Relaxed structures from a DFT study of the reaction H2* → 2 H* on Mo(110) precovered with 5.3 Cl per nm²

They can include metastable forms and reference structures, such as a clean host or a free molecule. Learned potentials proposed many of the starting structures, and made any amorphous part.

A slab (Cl6Mo64), relaxed in rev-vdW-DF2 with the first 32 atoms held:
70
Lattice="10.9074 0 0 -3.6358 10.2836 0 0 0 22.5" pbc="T T F"
Mo 0 0 6
Mo 2.727 0 6
Mo 5.454 0 6
Mo 8.181 0 6
Mo -0.909 2.571 6
Mo 1.818 2.571 6
Mo 4.545 2.571 6
Mo 7.272 2.571 6
Mo -1.818 5.142 6
Mo 0.909 5.142 6
Mo 3.636 5.142 6
Mo 6.363 5.142 6
Mo -2.727 7.713 6
Mo 0 7.713 6
Mo 2.727 7.713 6
Mo 5.454 7.713 6
Mo 0.909 1.285 8.226
Mo 3.636 1.285 8.226
Mo 6.363 1.285 8.226
Mo 9.089 1.285 8.226
Mo 0 3.856 8.226
Mo 2.727 3.856 8.226
Mo 5.454 3.856 8.226
Mo 8.181 3.856 8.226
Mo -0.909 6.427 8.226
Mo 1.818 6.427 8.226
Mo 4.545 6.427 8.226
Mo 7.272 6.427 8.226
Mo -1.818 8.998 8.226
Mo 0.909 8.998 8.226
Mo 3.636 8.998 8.226
Mo 6.363 8.998 8.226
Mo 0.009 0.013 10.449
Mo 5.434 0.014 10.417
Mo 3.626 5.129 10.449
Mo 8.178 0.005 10.464
Mo 1.835 2.559 10.482
Mo 4.553 2.566 10.472
Mo 7.261 2.581 10.461
Mo 9.981 2.581 10.488
Mo 6.375 5.149 10.454
Mo 9.085 5.145 10.484
Mo 0.894 5.155 10.488
Mo -0.013 7.719 10.461
Mo 2.722 7.714 10.464
Mo 5.459 7.709 10.457
Mo 8.178 7.699 10.454
Mo -0.902 10.277 10.472
Mo 9.164 1.18 12.646
Mo 6.366 1.267 12.62
Mo 0.094 3.79 12.636
Mo 5.453 3.856 12.602
Mo 1.942 6.391 12.646
Mo 7.319 6.394 12.628
Mo 4.517 6.485 12.618
Mo -1.818 8.999 12.602
Mo 0.928 9.002 12.62
Mo 3.584 9.035 12.559
Mo 6.299 9.005 12.617
Mo 3.733 1.216 12.697
Mo 0.815 1.342 12.651
Mo 2.642 3.926 12.651
Mo 8.041 3.865 12.698
Mo -0.964 6.556 12.698
Cl -1.193 4.699 14.528
Cl 6.032 7.305 14.548
Cl 2.038 0.328 14.555
Cl 7.815 1.947 14.585
Cl 4.006 3.111 14.556
Cl 0.768 7.409 14.584
